Relaxed surfaces of Zr2CuN (P63/mmc)

Miller indices refer to the conventional cell with roughly a = 3.3 Å, c = 13.3 Å. A slab's termination, or an adsorbate's site, needn't be the most stable one. Unless it was free, the lattice is the bulk crystal's, which may come from another functional.

A (0001) slab (2 Cu, 2 N and 4 Zr atoms), relaxed in r2SCAN with the first 3 atoms held:
8
Lattice="3.2626 0 0 -1.6313 2.8255 0 0 0 26.3666" pbc="T T F"
N 0 0 10.862
Zr 1.631 0.942 12.143
Cu 0 1.884 14.223
Cu 1.631 0.942 7.591
Zr 0 1.884 9.571
Zr 1.631 0.942 16.322
N 0 0 17.558
Zr 0 1.884 18.83

A (10-10) slab (8 Cu, 8 N and 16 Zr atoms), relaxed in r2SCAN with the first 16 atoms held:
32
Lattice="3.2626 0 0 0 13.4463 0 0 0 27.2436" pbc="T T F"
Cu 1.631 3.362 11.267
Zr 1.631 8.005 11.267
Zr 1.631 12.165 11.267
N 0 0 12.209
N 0 6.723 12.209
Zr 1.631 1.282 13.151
Zr 1.631 5.441 13.151
Cu 1.631 10.085 13.151
Cu 0 3.362 14.093
Zr 0 8.005 14.093
Zr 0 12.165 14.093
N 1.631 0 15.035
N 1.631 6.723 15.035
Zr 0 1.282 15.976
Zr 0 5.441 15.976
Cu 0 10.085 15.976
Cu 1.631 10.085 7.23
Zr 0 8.289 8.675
Zr 0 11.881 8.675
N 1.631 6.86 9.294
N 1.631 13.31 9.294
Zr 0 1.128 10.253
Zr 0 5.595 10.253
Cu 0 10.085 10.952
Cu 1.631 3.362 16.291
Zr 1.631 7.852 16.991
Zr 1.631 12.318 16.991
N 0 0.137 17.949
N 0 6.587 17.949
Zr 1.631 1.566 18.568
Zr 1.631 5.157 18.568
Cu 0 3.362 20.014

A (11-20) slab (14 Cu, 14 N and 28 Zr atoms), relaxed in r2SCAN:
56
Lattice="5.6509 0 0 0 13.4463 0 0 0 24.7877" pbc="T T F"
Cu 1.866 10.086 7.316
Zr 1.743 0.921 7.442
Zr 1.743 5.805 7.442
N 0.042 6.981 7.596
Zr 3.938 8.129 7.576
Zr 3.938 12.043 7.576
N 0.042 13.191 7.596
Cu 0.781 3.363 8.554
Cu 3.114 3.363 8.793
Zr 4.702 1.15 8.998
Zr 4.702 5.576 8.998
N 2.794 6.852 9.023
N 2.794 13.32 9.023
Zr 0.974 8.201 9.213
Zr 0.974 11.971 9.213
Cu 4.473 10.086 9.381
Cu 4.988 3.363 10.512
Zr 1.846 1.357 10.616
Zr 1.846 5.369 10.616
N 0.02 0.027 10.724
N 0.02 6.699 10.724
Zr 3.747 7.846 10.77
Zr 3.747 12.326 10.77
Cu 2.201 10.086 11.092
N 2.768 0.192 12.36
Zr 4.697 1.366 12.36
Cu 1.015 3.363 12.36
Zr 4.697 5.36 12.36
N 2.768 6.534 12.36
Zr 0.925 7.899 12.36
Cu 4.635 10.086 12.36
Zr 0.925 12.273 12.36
Cu 2.201 10.086 13.629
N 0.02 0.027 13.997
N 0.02 6.699 13.997
Zr 3.747 7.846 13.95
Zr 3.747 12.326 13.95
Zr 1.846 1.357 14.105
Zr 1.846 5.369 14.105
Cu 4.988 3.363 14.208
Cu 4.473 10.086 15.34
Zr 0.974 8.201 15.507
Zr 0.974 11.971 15.507
Zr 4.702 1.15 15.723
Zr 4.702 5.576 15.723
N 2.794 6.852 15.697
N 2.794 13.32 15.697
Cu 3.114 3.363 15.928
Cu 0.781 3.363 16.166
N 0.042 6.981 17.125
Zr 3.938 8.129 17.144
Zr 3.938 12.043 17.144
N 0.042 13.191 17.125
Zr 1.743 0.921 17.278
Zr 1.743 5.805 17.278
Cu 1.866 10.086 17.405

A (0001) slab (8 Cu, 8 N and 16 Zr atoms), relaxed in r2SCAN:
32
Lattice="3.2626 0 0 0 11.3018 0 0 0 28.4463" pbc="T T F"
Cu 1.631 0.631 7.632
Cu 0 9.892 7.645
Zr 0 1.873 9.584
Zr 1.631 4.681 9.579
Zr 0 7.583 9.551
Zr 1.631 10.328 9.703
N 0 5.621 10.816
N 1.631 2.851 10.889
N 1.631 8.467 10.921
N 0 11.299 10.916
Zr 1.631 6.577 12.017
Zr 1.631 0.969 12.11
Zr 0 3.775 12.165
Zr 0 9.398 12.267
Cu 1.631 4.903 14.196
Cu 0 7.21 14.184
Cu 0 1.559 14.263
Cu 1.631 10.554 14.251
Zr 0 3.747 16.179
Zr 1.631 6.62 16.336
Zr 0 9.426 16.281
Zr 1.631 0.927 16.429
N 1.631 2.816 17.525
N 0 5.648 17.531
N 1.631 8.502 17.558
N 0 11.272 17.631
Zr 1.631 4.677 18.743
Zr 0 1.932 18.896
Zr 0 7.524 18.863
Zr 1.631 10.332 18.868
Cu 0 4.242 20.801
Cu 1.631 6.282 20.815
